Relaxed structures from a DFT study of the reaction O-HfCl3* + H2O2 → O-HfCl2(OOH)* + HCl (co-reactant's ligand exchange; following O-H* + HfCl4 → O-HfCl3* + HCl; the grafted Hf is bonded to one O and one OH of the surface) on α-cristobalite SiO2(101) with 4.9 single silanols per nm²

They can include metastable forms and reference structures, such as a clean host or a free molecule. Learned potentials proposed many of the starting structures, and made any amorphous part.

A slab (Cl2H16HfO66Si32), relaxed in r2SCAN+rVV10 with the first 40 atoms held:
117
Lattice="12.8567 0 0 -2.0524 12.6918 0 0 0 25" pbc="T T F"
H 7.08 2.814 6
H 3.353 5.987 6
H -0.375 9.16 6
H 8.755 12.333 6
H 1.73 0.184 6.474
H 10.859 3.357 6.474
H 7.132 6.53 6.474
H 3.405 9.703 6.474
O 5.86 1.102 7.332
O 2.133 4.275 7.332
O 11.262 7.448 7.332
O 7.535 10.621 7.332
Si 6.589 2.542 7.355
Si 2.862 5.715 7.355
Si -0.866 8.888 7.355
Si 8.264 12.061 7.355
Si 2.254 0.295 7.843
O 9.267 0.518 7.774
Si 11.383 3.467 7.843
O 5.539 3.691 7.774
Si 7.656 6.64 7.843
O 1.812 6.864 7.774
Si 3.929 9.813 7.843
O 10.941 10.037 7.774
O 0 2.816 7.898
O 9.129 5.989 7.898
O 5.402 9.162 7.898
O 1.675 12.335 7.898
Si 5.232 0.017 8.345
O 2.383 1.84 8.29
Si 1.505 3.19 8.345
O 11.512 5.013 8.29
Si 10.634 6.363 8.345
O 7.785 8.186 8.29
Si 6.907 9.536 8.345
O 4.058 11.358 8.29
O 7.806 2.577 8.414
O 4.078 5.75 8.414
O 0.351 8.923 8.414
O 9.481 12.096 8.414
Si 9.104 1.719 8.848
Si 10.776 11.239 8.848
O 10.409 2.672 8.864
Si 5.377 4.892 8.855
O 6.681 5.844 8.866
Si 1.649 8.067 8.859
O 2.956 9.017 8.863
O -0.773 12.192 8.865
O 5.287 0.653 9.827
O 1.548 3.813 9.832
O 10.648 6.993 9.831
O 6.945 10.155 9.83
O 8.895 1.132 10.336
O 10.545 10.682 10.344
O 5.171 4.323 10.357
O 1.44 7.539 10.373
O 0.102 2.133 11.244
O 1.85 11.583 11.185
Si 4.661 0.318 11.267
Si 0.891 3.544 11.274
O 9.269 5.303 11.285
Si 10.024 6.736 11.298
O 5.545 8.451 11.27
Si 6.323 9.873 11.287
O 3.603 1.486 11.649
O -0.112 4.744 11.637
O 5.285 11.061 11.634
O 9.002 7.925 11.67
Si 9.418 1.317 11.855
Si 5.696 4.481 11.884
Si 1.948 7.691 11.907
Si 11.084 10.843 11.859
O 10.888 0.667 12.024
O 7.171 3.863 12.046
O -0.295 10.21 11.967
O 3.427 7.071 12.053
Si 12.413 1.074 12.342
O 9.557 2.873 12.252
O 5.764 6.024 12.341
Si 1.218 10.621 12.333
O -1.638 12.4 12.298
O 5.804 0.331 12.405
O 2.073 3.515 12.39
Si 8.704 4.244 12.38
O 11.216 6.752 12.39
Si 4.966 7.426 12.391
O 2.049 9.237 12.39
O 7.487 9.907 12.399
Si 3.402 2.668 12.715
O 8.391 0.535 12.825
O 4.68 3.627 12.831
Si -0.342 5.877 12.777
Si 8.809 9.068 12.814
O 10.087 10.057 12.845
Si 5.099 12.192 12.772
O 0.937 6.86 12.857
O 1.296 11.456 13.721
O -0.239 1.831 13.778
O 8.788 4.86 13.872
O 5.214 8.036 13.874
H 4.951 8.943 14.071
O 3.069 1.919 14.18
H 9.648 5.12 14.22
O -0.66 5.151 14.195
O 4.926 11.386 14.17
H -0.464 4.21 14.26
O 8.661 8.446 14.293
H 2.198 2.174 14.523
H 7.835 7.999 14.501
H -0.12 1.281 14.566
H 4.677 11.908 14.942
O 5.383 0.71 15.223
Hf 1.477 12.598 15.261
Cl 1.38 0.515 16.202
O 4.81 1.386 16.404
Cl 2.033 11.005 16.903
H 5.255 0.927 17.136
